Relaxed structures: I4/mmm WSi2(110) on C2/m CoGe(001)

5 cells of WSi2(110) on 4 of CoGe(001), with [001] along [010]; the film is strained by +2.0% and −5.0% in the plane and +1.2% along its normal. The learned potential PET-MAD placed the film on the substrate, for up to three pairs of terminations. DFT then relaxed up to 6 Å on each side of the interface, with the rest of the substrate held and the rest of the film rigid, and the same atoms of each slab alone.

The interface (48 Co, 48 Ge, 60 Si and 30 W atoms), relaxed in r2SCAN+rVV10:
186
Lattice="7.408 0 0 -3.704 11.5548 0 0 0 40.32" pbc="T T F"
Ge -0.003 0.101 6.984
Ge 3.701 0.101 6.984
Ge -1.855 5.878 6.984
Ge 1.849 5.878 6.984
Ge 1.85 3.228 7.55
Ge 5.554 3.228 7.55
Ge -0.002 9.005 7.55
Ge 3.702 9.005 7.55
Co -0.002 4.593 7.734
Co 3.702 4.593 7.734
Co -1.854 10.37 7.734
Co 1.85 10.37 7.734
Co -0.003 2.03 8.275
Co 3.701 2.03 8.275
Co -1.855 7.808 8.275
Co 1.849 7.808 8.275
Co 1.85 5.393 9.341
Co 5.554 5.393 9.341
Co -0.002 11.17 9.341
Co 3.702 11.17 9.341
Ge 1.85 1.048 9.387
Ge 5.554 1.048 9.387
Ge -0.002 6.825 9.387
Ge 3.702 6.825 9.387
Ge -0.004 3.908 9.988
Ge 3.7 3.908 9.988
Ge -1.856 9.686 9.988
Ge 1.848 9.686 9.988
Co -0.001 1.654 10.774
Co 3.703 1.654 10.774
Co -1.853 7.431 10.774
Co 1.851 7.431 10.774
Ge 1.851 5.138 11.711
Ge 5.555 5.138 11.711
Ge -0.001 10.916 11.711
Ge 3.703 10.916 11.711
Ge 1.852 2.197 12.158
Ge 5.556 2.197 12.158
Ge 0 7.974 12.158
Ge 3.704 7.974 12.158
Co 0 3.623 12.37
Co 3.704 3.623 12.37
Co -1.852 9.4 12.37
Co 1.852 9.4 12.37
Co 0 1.212 13.205
Co 3.704 1.212 13.205
Co -1.852 6.99 13.205
Co 1.852 6.99 13.205
Co 1.852 4.579 14.04
Co 5.556 4.579 14.04
Co 0 10.357 14.04
Co 3.704 10.357 14.04
Ge 1.852 0.228 14.253
Ge 5.556 0.228 14.253
Ge 0 6.005 14.253
Ge 3.704 6.005 14.253
Ge 0 3.079 14.734
Ge 3.704 3.079 14.734
Ge -1.852 8.856 14.734
Ge 1.852 8.856 14.734
Co 0.021 0.838 15.607
Co 3.683 0.844 15.611
Co -1.872 6.541 15.645
Co 1.865 6.562 15.601
Ge 5.556 4.314 16.449
Ge -0.007 10.083 16.413
Ge 3.705 10.06 16.409
Ge 1.834 4.3 16.465
Ge 5.552 1.284 16.959
Ge 1.851 1.484 17.01
Ge -0.021 7.018 16.997
Ge 3.712 7.165 17.047
Co -1.798 8.546 17.076
Co 1.793 8.529 17.074
Co -0.137 2.844 17.228
Co 3.83 2.871 17.259
Co 0.037 0.313 17.942
Co 3.662 0.362 17.966
Co 1.874 6.117 18.017
Co -1.901 6.098 18.215
Co 3.689 9.402 18.639
Co 0.013 9.517 18.667
Co 1.813 3.609 18.781
Ge 3.749 4.853 19.01
Ge -0.084 4.979 19.076
Ge -1.859 10.837 19.117
Ge 1.874 10.917 19.098
Ge 1.717 8.064 19.422
Ge 0.072 2.127 19.54
Ge -1.711 8.148 19.509
Ge 3.581 2.148 19.579
Co 5.565 3.557 19.821
Co 3.78 7.016 20.028
Co 1.798 5.629 20.232
Co -3.676 11.472 20.315
Co 0.012 11.482 20.324
Si -0.603 3.407 21.819
Si 4.378 3.404 21.82
W 5.593 1.133 21.93
W 1.887 3.389 21.91
Si 3.152 5.622 21.938
W -1.807 5.706 21.868
Si -0.558 7.991 21.932
Si 4.404 8.052 21.901
Si 0.703 10.129 21.89
Si 3.114 10.158 21.927
W -1.789 10.258 21.938
Si 0.663 1.184 21.974
Si 3.121 1.191 21.994
Si 0.621 5.627 22.007
W 1.922 7.919 21.966
W 1.893 1.047 24.216
Si 4.381 1.05 24.16
Si 6.818 1.053 24.154
Si 0.663 3.368 24.167
Si 3.128 3.366 24.165
W 5.599 3.385 24.18
Si -0.593 5.684 24.182
W 1.903 5.666 24.213
Si 4.385 5.683 24.161
W -1.804 7.986 24.212
Si 0.669 7.971 24.203
Si 3.137 7.97 24.191
Si -3.037 10.304 24.162
Si -0.57 10.304 24.156
W 1.897 10.289 24.203
Si 0.664 1.053 26.48
Si 3.127 1.052 26.478
W 5.6 1.053 26.465
Si -0.583 3.361 26.467
W 1.897 3.36 26.462
Si 4.375 3.363 26.465
W -1.807 5.671 26.47
Si 0.667 5.669 26.482
Si 3.129 5.667 26.483
Si -0.58 7.988 26.483
W 1.898 7.982 26.473
Si 4.375 7.987 26.482
W -1.807 10.295 26.468
Si 0.668 10.296 26.476
Si 3.125 10.294 26.472
W 1.896 1.05 28.756
Si 4.374 1.05 28.757
Si 6.827 1.05 28.757
Si 0.67 3.361 28.757
Si 3.123 3.361 28.757
W 5.6 3.361 28.756
Si -0.581 5.672 28.757
W 1.896 5.672 28.756
Si 4.374 5.672 28.757
W -1.808 7.983 28.756
Si 0.67 7.983 28.757
Si 3.123 7.983 28.757
Si -3.034 10.294 28.757
Si -0.581 10.294 28.757
W 1.896 10.294 28.756
W 5.599 1.053 30.987
W 1.895 3.364 30.987
W -1.809 5.675 30.987
W 1.895 7.986 30.987
W -1.809 10.297 30.987
Si 0.664 1.054 31.057
Si 3.128 1.052 31.056
Si -0.576 3.363 31.056
Si 4.368 3.365 31.057
Si 0.664 5.676 31.057
Si 3.128 5.674 31.056
Si -0.576 7.985 31.056
Si 4.368 7.987 31.057
Si 0.664 10.297 31.057
Si 3.128 10.296 31.056
W 1.896 1.053 33.212
W 5.6 3.364 33.212
W 1.896 5.675 33.212
W -1.808 7.986 33.212
W 1.896 10.297 33.212
Si 4.413 1.055 33.387
Si 6.784 1.052 33.382
Si 0.709 3.366 33.387
Si 3.08 3.363 33.382
Si -0.624 5.674 33.382
Si 4.413 5.677 33.387
Si 0.709 7.988 33.387
Si 3.08 7.985 33.382
Si -2.995 10.299 33.387
Si -0.624 10.296 33.382

The strained slab of I4/mmm WSi2(110) alone (60 Si and 30 W atoms), relaxed in r2SCAN+rVV10:
90
Lattice="7.408 0 0 -3.704 11.5548 0 0 0 25.6" pbc="T T F"
Si 0.696 1.043 7.037
Si 3.057 1.056 7.037
Si -0.647 3.367 7.037
Si 4.4 3.354 7.037
Si 0.695 5.665 7.037
Si 3.057 5.678 7.037
Si -0.647 7.989 7.037
Si 4.4 7.976 7.037
Si 0.696 10.287 7.037
Si 3.057 10.3 7.037
W 5.58 1.05 7.172
W 1.876 3.361 7.172
W 5.58 5.671 7.171
W 1.876 7.982 7.172
W -1.828 10.293 7.171
Si 6.807 1.049 9.343
Si 4.354 1.05 9.344
Si 0.65 3.361 9.344
Si 3.103 3.36 9.343
Si -0.601 5.671 9.343
Si 4.354 5.672 9.344
Si 0.65 7.983 9.344
Si 3.103 7.982 9.343
Si -3.054 10.294 9.344
Si -0.601 10.293 9.343
W 1.877 1.05 9.39
W 5.581 3.361 9.39
W 1.877 5.671 9.39
W -1.827 7.982 9.39
W 1.877 10.293 9.39
Si 0.645 1.05 11.649
Si 3.11 1.049 11.649
W 5.582 1.049 11.65
Si -0.595 3.36 11.649
W 1.878 3.36 11.65
Si 4.349 3.361 11.649
Si 0.646 5.672 11.649
Si 3.11 5.671 11.649
W 5.582 5.671 11.65
Si -0.595 7.982 11.649
W 1.878 7.982 11.65
Si 4.349 7.983 11.649
W -1.826 10.293 11.65
Si 0.645 10.293 11.649
Si 3.11 10.293 11.649
W 1.878 1.049 13.935
Si 4.356 1.049 13.936
Si 6.809 1.049 13.936
Si 0.652 3.36 13.936
Si 3.105 3.36 13.936
W 5.582 3.36 13.935
Si -0.599 5.671 13.936
W 1.878 5.671 13.935
Si 4.356 5.671 13.936
W -1.826 7.982 13.935
Si 0.652 7.982 13.936
Si 3.105 7.982 13.936
Si -3.052 10.293 13.936
Si -0.599 10.293 13.936
W 1.878 10.293 13.935
Si 0.646 1.052 16.236
Si 3.11 1.051 16.235
W 5.581 1.052 16.166
Si -0.594 3.362 16.235
W 1.877 3.363 16.166
Si 4.35 3.363 16.236
Si 0.646 5.674 16.236
Si 3.11 5.673 16.235
W 5.581 5.674 16.166
Si -0.594 7.984 16.235
W 1.878 7.985 16.166
Si 4.35 7.985 16.236
W -1.827 10.296 16.166
Si 0.646 10.296 16.236
Si 3.11 10.295 16.235
W 1.878 1.051 18.391
W 5.582 3.362 18.391
W 1.878 5.673 18.391
W -1.826 7.984 18.391
W 1.878 10.295 18.391
Si 4.395 1.054 18.566
Si 6.766 1.051 18.561
Si 0.691 3.365 18.566
Si 3.062 3.362 18.561
Si -0.642 5.673 18.561
Si 4.395 5.676 18.566
Si 0.691 7.987 18.566
Si 3.062 7.983 18.561
Si -3.013 10.298 18.566
Si -0.642 10.294 18.561

The interface (48 Co, 48 Ge, 60 Si and 30 W atoms), relaxed in r2SCAN+rVV10:
186
Lattice="7.408 0 0 -3.704 11.5548 0 0 0 40.32" pbc="T T F"
Co -0.001 2.256 6.733
Co 3.704 2.256 6.733
Co -1.853 8.033 6.733
Co 1.852 8.033 6.733
Ge 1.852 1.128 7.442
Ge 5.556 1.128 7.442
Ge 0 6.905 7.442
Ge 3.704 6.905 7.442
Co 1.851 5.398 7.632
Co 5.555 5.398 7.632
Co -0.001 11.175 7.632
Co 3.703 11.175 7.632
Ge -0.003 3.993 8.205
Ge 3.701 3.993 8.205
Ge -1.855 9.771 8.205
Ge 1.849 9.771 8.205
Co -0.001 1.645 9.003
Co 3.703 1.645 9.003
Co -1.853 7.422 9.003
Co 1.851 7.422 9.003
Ge 1.852 5.129 9.938
Ge 5.556 5.129 9.938
Ge 0 10.907 9.938
Ge 3.704 10.907 9.938
Ge 1.851 2.174 10.345
Ge 5.555 2.174 10.345
Ge -0.001 7.951 10.345
Ge 3.703 7.951 10.345
Co 0.002 3.626 10.619
Co 3.706 3.626 10.619
Co -1.85 9.403 10.619
Co 1.854 9.403 10.619
Co -0.002 1.212 11.43
Co 3.702 1.212 11.43
Co -1.854 6.99 11.43
Co 1.85 6.99 11.43
Co 1.852 4.579 12.272
Co 5.556 4.579 12.272
Co 0 10.357 12.272
Co 3.704 10.357 12.272
Ge 1.852 0.228 12.485
Ge 5.556 0.228 12.485
Ge 0 6.005 12.485
Ge 3.704 6.005 12.485
Ge 0 3.079 12.965
Ge 3.704 3.079 12.965
Ge -1.852 8.856 12.965
Ge 1.852 8.856 12.965
Co 0 0.808 13.834
Co 3.704 0.808 13.834
Co -1.852 6.586 13.834
Co 1.852 6.586 13.834
Ge 1.852 4.315 14.702
Ge 5.556 4.315 14.702
Ge 0 10.093 14.702
Ge 3.704 10.093 14.702
Ge 1.851 1.391 15.179
Ge 5.557 1.39 15.177
Ge -0.005 7.114 15.191
Ge 3.709 7.113 15.192
Co 1.853 8.574 15.332
Co 0 2.837 15.404
Co 3.704 2.837 15.404
Co -1.852 8.574 15.372
Co -0.004 0.423 16.208
Co 3.707 0.425 16.207
Co 1.851 6.14 16.236
Co -1.852 6.201 16.324
Co -0.014 9.571 17.005
Co 3.717 9.57 17.006
Co 1.853 3.777 17.118
Co 5.554 3.788 17.089
Ge -1.853 11.02 17.238
Ge 1.851 11.01 17.254
Ge -0.007 5.213 17.355
Ge 3.71 5.216 17.356
Ge 1.849 8.072 17.585
Ge -1.852 8.067 17.748
Ge 0.01 2.26 17.793
Ge 3.69 2.26 17.794
Co -3.685 11.54 18.614
Co -0.022 11.54 18.613
Co 1.851 5.853 18.703
Co 5.556 5.695 18.864
Ge -0.107 9.369 19.449
Ge 3.811 9.368 19.448
Ge 1.852 3.54 19.534
Ge 5.554 3.436 19.571
Ge 5.554 0.438 19.829
Co 1.852 8.086 19.928
Ge 1.851 0.351 20.01
Ge 0.028 6.431 20.011
Ge 3.675 6.428 20.011
Co -1.853 7.874 20.237
Co 0 1.99 20.291
Co 3.702 1.99 20.293
W 5.554 5.542 22.006
Si -0.632 3.231 22.067
Si 4.332 3.232 22.067
Si 0.646 10.102 22.119
Si 3.056 10.102 22.12
Si 0.6 0.776 22.186
Si 3.101 0.775 22.185
W 1.85 3.167 22.162
Si 0.646 5.379 22.207
Si 3.054 5.379 22.207
W 1.851 7.735 22.205
Si -0.624 7.886 22.195
Si 4.326 7.887 22.194
W -1.853 10.087 22.216
W 5.555 0.81 22.265
Si 4.324 0.851 24.447
Si 6.785 0.852 24.447
Si 0.615 3.133 24.404
Si 3.085 3.132 24.403
W 5.554 3.18 24.429
Si -0.636 5.465 24.404
Si 4.336 5.465 24.404
W -1.854 7.743 24.448
Si -3.078 10.09 24.424
Si -0.628 10.089 24.424
W 1.851 10.057 24.445
W 1.851 0.854 24.453
W 1.85 5.449 24.458
Si 0.617 7.76 24.465
Si 3.084 7.76 24.465
Si 0.625 0.838 26.732
Si 3.077 0.837 26.732
W 5.555 0.833 26.717
Si -0.628 3.149 26.715
W 1.85 3.149 26.711
Si 4.329 3.149 26.715
Si 0.622 5.453 26.733
Si 3.079 5.452 26.733
W 5.555 5.461 26.711
Si -0.627 7.766 26.736
W 1.85 7.766 26.724
Si 4.328 7.768 26.736
W -1.854 10.076 26.714
Si 0.623 10.079 26.728
Si 3.078 10.079 26.728
W 1.85 0.834 29.007
Si 4.328 0.834 29.007
Si 6.781 0.833 29.008
Si 0.624 3.144 29.007
Si 3.077 3.144 29.008
W 5.554 3.144 29.007
Si -0.627 5.455 29.008
W 1.85 5.455 29.007
Si 4.328 5.455 29.007
W -1.854 7.766 29.007
Si 0.624 7.766 29.007
Si 3.077 7.766 29.008
Si -3.08 10.077 29.007
Si -0.627 10.077 29.008
W 1.85 10.077 29.007
W 5.554 0.836 31.238
W 1.849 3.147 31.238
W 5.553 5.458 31.238
W 1.85 7.769 31.238
W -1.855 10.08 31.238
Si 0.618 0.837 31.308
Si 3.082 0.836 31.307
Si -0.622 3.147 31.307
Si 4.322 3.148 31.308
Si 0.618 5.459 31.308
Si 3.082 5.458 31.307
Si -0.622 7.769 31.307
Si 4.322 7.77 31.308
Si 0.618 10.081 31.308
Si 3.082 10.08 31.307
W 1.85 0.836 33.462
W 5.554 3.147 33.462
W 1.85 5.458 33.462
W -1.854 7.769 33.462
W 1.85 10.08 33.462
Si 4.367 0.839 33.638
Si 6.738 0.835 33.633
Si 0.663 3.15 33.638
Si 3.034 3.146 33.633
Si -0.67 5.457 33.633
Si 4.367 5.461 33.638
Si 0.663 7.772 33.638
Si 3.034 7.768 33.633
Si -3.041 10.082 33.638
Si -0.67 10.079 33.633

The interface (48 Co, 48 Ge, 60 Si and 30 W atoms), relaxed in r2SCAN+rVV10:
186
Lattice="7.408 0 0 -3.704 11.5548 0 0 0 40.32" pbc="T T F"
Co -0.002 2.193 6.693
Co 3.702 2.193 6.693
Co -1.854 7.97 6.693
Co 1.85 7.97 6.693
Ge -0.001 0.071 7.534
Ge 3.703 0.071 7.534
Ge -1.853 5.848 7.534
Ge 1.851 5.848 7.534
Ge 1.85 3.096 7.7
Ge 5.554 3.096 7.7
Ge -0.002 8.873 7.7
Ge 3.702 8.873 7.7
Co 0.001 4.479 8.281
Co 3.705 4.479 8.281
Co -1.851 10.257 8.281
Co 1.853 10.257 8.281
Co -0.004 2.07 8.989
Co 3.7 2.07 8.989
Co -1.856 7.847 8.989
Co 1.848 7.847 8.989
Co 1.852 5.414 9.903
Co 5.556 5.414 9.903
Co 0 11.191 9.903
Co 3.704 11.191 9.903
Ge 1.851 1.091 10.022
Ge 5.555 1.091 10.022
Ge -0.001 6.869 10.022
Ge 3.703 6.869 10.022
Ge -0.003 3.898 10.561
Ge 3.701 3.898 10.561
Ge -1.855 9.675 10.561
Ge 1.849 9.675 10.561
Co 0 1.634 11.416
Co 3.704 1.634 11.416
Co -1.852 7.412 11.416
Co 1.852 7.412 11.416
Ge 1.852 5.124 12.291
Ge 5.556 5.124 12.291
Ge 0 10.901 12.291
Ge 3.704 10.901 12.291
Ge 1.852 2.197 12.772
Ge 5.556 2.197 12.772
Ge 0 7.974 12.772
Ge 3.704 7.974 12.772
Co 0 3.623 12.985
Co 3.704 3.623 12.985
Co -1.852 9.4 12.985
Co 1.852 9.4 12.985
Co 0 1.212 13.82
Co 3.704 1.212 13.82
Co -1.852 6.99 13.82
Co 1.852 6.99 13.82
Co 1.852 4.579 14.654
Co 5.556 4.579 14.654
Co 0 10.357 14.654
Co 3.704 10.357 14.654
Ge 1.852 0.228 14.867
Ge 5.556 0.228 14.867
Ge 0 6.005 14.867
Ge 3.704 6.005 14.867
Ge 0 3.076 15.345
Ge 3.705 3.073 15.324
Ge -1.861 8.857 15.326
Ge 1.861 8.856 15.327
Co 3.707 0.799 16.226
Co -1.808 6.595 16.209
Co 1.808 6.593 16.209
Co 0 0.79 16.297
Ge 1.856 4.27 17.04
Ge 5.553 4.273 17.038
Ge -0.001 10.072 17.073
Ge 3.706 10.102 17.058
Ge 3.703 6.993 17.484
Ge 1.84 1.265 17.593
Ge 5.573 1.255 17.603
Ge -0.001 7.166 17.633
Co 3.712 2.836 17.74
Co -2.002 8.612 17.734
Co 2.006 8.612 17.735
Co 0 2.8 17.868
Co -1.859 6.035 18.59
Co 1.852 6.033 18.588
Co 3.7 0.367 18.669
Co 0.021 0.26 18.881
Co 0.008 9.184 19.278
Ge -0.007 5.293 19.766
Ge -1.676 10.761 19.813
Ge 1.694 10.788 19.782
Ge 3.693 2.264 19.949
Ge 3.695 5.448 19.934
Ge -2.043 7.941 19.982
Ge 2.034 7.935 19.982
Ge -0.013 2.315 20.115
Co 3.695 9.67 20.275
Co 1.866 3.941 20.358
Co 5.515 3.942 20.356
W -0.02 0.498 22.166
Si 2.485 0.516 22.217
Si 4.885 0.512 22.209
Si 1.243 2.758 22.241
Si 6.13 2.757 22.239
Si 2.45 5.17 22.228
Si 4.925 5.168 22.228
Si -1.202 7.384 22.226
Si 1.165 7.387 22.222
W 3.686 7.451 22.169
Si -2.493 9.764 22.222
W -0.021 9.753 22.22
Si 2.453 9.763 22.216
W 3.686 2.795 22.327
W -0.016 5.116 22.307
Si 1.206 0.498 24.473
W 3.686 0.506 24.518
Si 6.165 0.499 24.472
W -0.018 2.79 24.522
Si 2.452 2.825 24.532
Si 4.921 2.824 24.532
Si -1.247 5.108 24.511
Si 1.212 5.109 24.511
W 3.687 5.138 24.519
W -0.018 7.444 24.513
Si 2.464 7.445 24.474
Si 4.909 7.445 24.476
Si -1.241 9.755 24.486
Si 1.204 9.754 24.486
W 3.685 9.753 24.496
W -0.018 0.498 26.776
Si 2.459 0.504 26.793
Si 4.914 0.503 26.794
Si 1.207 2.813 26.801
W 3.686 2.816 26.794
Si 6.166 2.814 26.801
W -0.018 5.13 26.789
Si 2.461 5.13 26.798
Si 4.912 5.13 26.798
Si -1.244 7.44 26.793
Si 1.209 7.439 26.793
W 3.686 7.444 26.775
Si -2.494 9.749 26.793
W -0.018 9.749 26.778
Si 2.459 9.75 26.793
Si 1.209 0.505 29.074
W 3.686 0.506 29.073
Si 6.164 0.506 29.074
W -0.018 2.817 29.073
Si 2.46 2.817 29.074
Si 4.913 2.817 29.074
Si -1.244 5.128 29.074
Si 1.209 5.128 29.074
W 3.686 5.128 29.073
W -0.018 7.439 29.073
Si 2.46 7.439 29.074
Si 4.913 7.438 29.074
Si -1.244 9.749 29.074
Si 1.209 9.749 29.074
W 3.686 9.749 29.073
W -0.019 0.508 31.304
W 3.685 2.82 31.304
W -0.019 5.13 31.304
W 3.685 7.441 31.304
W -0.019 9.752 31.304
Si 2.454 0.509 31.374
Si 4.918 0.508 31.373
Si 1.214 2.819 31.373
Si 6.158 2.82 31.374
Si 2.454 5.131 31.374
Si 4.918 5.13 31.373
Si -1.25 7.442 31.374
Si 1.214 7.441 31.373
Si -2.49 9.752 31.373
Si 2.454 9.753 31.374
W 3.686 0.508 33.529
W -0.018 2.819 33.529
W 3.686 5.13 33.529
W -0.018 7.441 33.529
W 3.686 9.752 33.529
Si 1.166 0.507 33.699
Si 6.203 0.511 33.704
Si 2.499 2.822 33.704
Si 4.87 2.818 33.699
Si -1.205 5.133 33.704
Si 1.166 5.129 33.699
Si 2.499 7.444 33.704
Si 4.87 7.44 33.699
Si -1.205 9.755 33.704
Si 1.166 9.751 33.699
